Relaxed structures from a DFT study of a vacancy of Ge in Ge (Fd-3m); at the measured lattice

They can include metastable forms, forms that only their symmetry keeps from distorting, and reference structures, such as a clean host or a free molecule. Many lattices were held, and may come from another functional. Learned potentials proposed many of the starting structures, and made any amorphous part.

A supercell with the defect (215 Ge atoms, charge -4), relaxed in r2SCAN:
215
Lattice="-16.9712 0.0001 0 -0.0001 16.9732 0 0 0 -16.9735" pbc="T T T"
Ge -16.23 0.709 -16.268
Ge -4.992 0.705 -16.264
Ge -7.893 3.421 -16.322
Ge -2.127 3.523 -16.263
Ge -10.609 6.323 -16.264
Ge -4.976 6.339 -16.271
Ge -16.256 6.354 -16.259
Ge -13.426 9.194 -16.266
Ge -7.792 9.189 -16.263
Ge -2.125 9.19 -16.269
Ge -16.247 12.04 -16.279
Ge -4.961 12.031 -16.259
Ge -10.605 12.057 -16.268
Ge -2.121 14.861 -16.266
Ge -13.333 14.954 -16.346
Ge -13.365 3.462 -16.198
Ge -7.852 14.922 -16.198
Ge -11.728 1.89 -15.145
Ge -9.425 16.559 -15.145
Ge -0.69 2.117 -14.859
Ge -14.824 4.925 -14.876
Ge -3.545 4.943 -14.851
Ge -12.013 7.764 -14.861
Ge -6.372 7.771 -14.851
Ge -0.702 7.78 -14.857
Ge -14.837 10.623 -14.857
Ge -9.198 10.626 -14.859
Ge -3.535 10.613 -14.857
Ge -0.692 13.45 -14.857
Ge -12.009 13.503 -14.864
Ge -6.389 13.463 -14.876
Ge -14.784 16.278 -14.865
Ge -3.551 16.275 -14.861
Ge -6.414 2.124 -14.846
Ge -9.191 4.901 -14.846
Ge -7.852 0.639 -13.508
Ge -13.333 0.786 -13.542
Ge -10.675 3.462 -13.508
Ge -13.411 12.052 -13.462
Ge -16.235 14.876 -13.462
Ge -10.528 14.954 -13.541
Ge -2.121 0.707 -13.447
Ge -16.245 3.533 -13.44
Ge -4.966 3.52 -13.449
Ge -13.432 6.347 -13.441
Ge -7.795 6.349 -13.449
Ge -2.121 6.359 -13.443
Ge -16.253 9.199 -13.447
Ge -10.607 9.194 -13.447
Ge -4.956 9.194 -13.443
Ge -7.782 12.042 -13.44
Ge -2.116 12.034 -13.447
Ge -4.968 14.855 -13.441
Ge -14.807 2.098 -12.066
Ge -9.191 2.124 -12.074
Ge -9.217 13.48 -12.066
Ge -12.009 16.279 -12.09
Ge -3.54 2.121 -12.029
Ge -11.997 4.926 -12.049
Ge -6.372 4.943 -12.031
Ge -0.7 4.942 -12.032
Ge -14.838 7.778 -12.035
Ge -9.193 7.775 -12.029
Ge -3.539 7.776 -12.026
Ge -12.016 10.623 -12.035
Ge -6.373 10.616 -12.032
Ge -0.699 10.616 -12.033
Ge -3.537 13.449 -12.035
Ge -14.836 13.451 -12.037
Ge -6.389 16.29 -12.048
Ge -0.692 16.271 -12.035
Ge -16.246 0.72 -10.627
Ge -10.605 0.709 -10.643
Ge -4.961 0.7 -10.617
Ge -13.433 3.532 -10.628
Ge -7.795 3.52 -10.623
Ge -2.121 3.531 -10.611
Ge -16.257 6.362 -10.615
Ge -10.614 6.354 -10.617
Ge -4.96 6.355 -10.61
Ge -13.426 9.199 -10.62
Ge -7.784 9.194 -10.611
Ge -2.119 9.197 -10.615
Ge -16.252 12.034 -10.62
Ge -10.594 12.041 -10.626
Ge -4.953 12.03 -10.615
Ge -13.411 14.877 -10.638
Ge -7.782 14.854 -10.627
Ge -2.116 14.861 -10.619
Ge -12.014 2.116 -9.212
Ge -6.374 2.118 -9.198
Ge -0.7 2.115 -9.201
Ge -14.84 4.942 -9.201
Ge -9.196 4.941 -9.199
Ge -3.542 4.941 -9.192
Ge -12.016 7.78 -9.199
Ge -6.374 7.773 -9.192
Ge -0.704 7.777 -9.197
Ge -14.84 10.617 -9.202
Ge -9.199 10.615 -9.201
Ge -3.538 10.612 -9.197
Ge -12.016 13.45 -9.209
Ge -6.373 13.447 -9.201
Ge -0.699 13.447 -9.202
Ge -14.837 16.272 -9.209
Ge -9.198 16.273 -9.212
Ge -3.535 16.272 -9.198
Ge -13.426 0.707 -7.78
Ge -7.792 0.704 -7.775
Ge -2.125 0.71 -7.776
Ge -16.262 3.53 -7.78
Ge -10.611 3.523 -7.775
Ge -4.961 3.527 -7.772
Ge -13.43 6.359 -7.78
Ge -7.788 6.354 -7.772
Ge -2.125 6.358 -7.776
Ge -16.257 9.196 -7.782
Ge -10.604 9.19 -7.777
Ge -4.957 9.19 -7.776
Ge -13.426 12.034 -7.785
Ge -7.784 12.025 -7.78
Ge -2.119 12.03 -7.782
Ge -16.253 14.862 -7.785
Ge -10.607 14.861 -7.78
Ge -4.956 14.857 -7.779
Ge -14.843 2.121 -6.361
Ge -3.549 2.112 -6.352
Ge -12.022 4.942 -6.356
Ge -6.378 4.937 -6.351
Ge -0.709 4.941 -6.359
Ge -14.846 7.776 -6.362
Ge -9.203 7.766 -6.352
Ge -3.542 7.773 -6.358
Ge -12.016 10.613 -6.366
Ge -6.374 10.606 -6.359
Ge -0.704 10.612 -6.362
Ge -14.838 13.449 -6.365
Ge -9.194 13.444 -6.361
Ge -3.54 13.441 -6.361
Ge -6.373 16.266 -6.356
Ge -0.703 16.271 -6.366
Ge -9.201 2.114 -6.346
Ge -12.013 16.275 -6.35
Ge -16.256 0.699 -4.94
Ge -10.609 0.705 -4.909
Ge -4.976 0.712 -4.925
Ge -13.424 3.519 -4.934
Ge -7.789 3.526 -4.92
Ge -2.129 3.527 -4.94
Ge -10.602 6.339 -4.925
Ge -16.263 6.355 -4.941
Ge -4.959 6.356 -4.941
Ge -13.43 9.194 -4.945
Ge -7.788 9.186 -4.94
Ge -2.125 9.19 -4.944
Ge -16.257 12.03 -4.947
Ge -10.615 12.031 -4.94
Ge -4.96 12.024 -4.94
Ge -13.432 14.855 -4.933
Ge -7.796 14.863 -4.935
Ge -2.122 14.857 -4.944
Ge -12.027 2.123 -3.486
Ge -6.417 2.085 -3.483
Ge -0.703 2.118 -3.526
Ge -14.842 4.943 -3.529
Ge -9.23 4.898 -3.483
Ge -3.55 4.937 -3.522
Ge -12.021 7.77 -3.529
Ge -6.378 7.766 -3.522
Ge -0.709 7.773 -3.526
Ge -14.84 10.616 -3.528
Ge -9.196 10.613 -3.527
Ge -3.542 10.607 -3.526
Ge -6.372 13.445 -3.528
Ge -0.7 13.447 -3.527
Ge -11.997 13.463 -3.511
Ge -14.824 16.29 -3.511
Ge -9.191 16.26 -3.487
Ge -3.546 16.266 -3.528
Ge -2.127 0.704 -2.109
Ge -16.249 3.52 -2.106
Ge -4.981 3.526 -2.112
Ge -13.424 6.349 -2.105
Ge -7.789 6.334 -2.112
Ge -2.129 6.354 -2.112
Ge -16.262 9.194 -2.116
Ge -10.61 9.189 -2.109
Ge -4.96 9.186 -2.112
Ge -13.433 12.042 -2.118
Ge -7.795 12.038 -2.106
Ge -2.121 12.025 -2.116
Ge -16.245 14.854 -2.118
Ge -4.966 14.863 -2.105
Ge -13.364 0.639 -2.048
Ge -7.894 0.763 -2.007
Ge -10.551 3.421 -2.007
Ge -10.675 14.923 -2.048
Ge -14.799 2.124 -0.71
Ge -3.554 2.114 -0.699
Ge -12.027 4.901 -0.71
Ge -6.417 4.898 -0.67
Ge -0.703 4.941 -0.704
Ge -14.843 7.775 -0.707
Ge -9.201 7.761 -0.699
Ge -3.549 7.766 -0.697
Ge -12.014 10.626 -0.703
Ge -6.374 10.613 -0.704
Ge -0.701 10.615 -0.701
Ge -3.54 13.444 -0.707
Ge -14.808 13.479 -0.684
Ge -9.191 13.488 -0.71
Ge -6.414 16.261 -0.71
Ge -0.69 16.273 -0.702
Ge -11.728 16.559 -0.475
Ge -9.546 1.769 -0.353
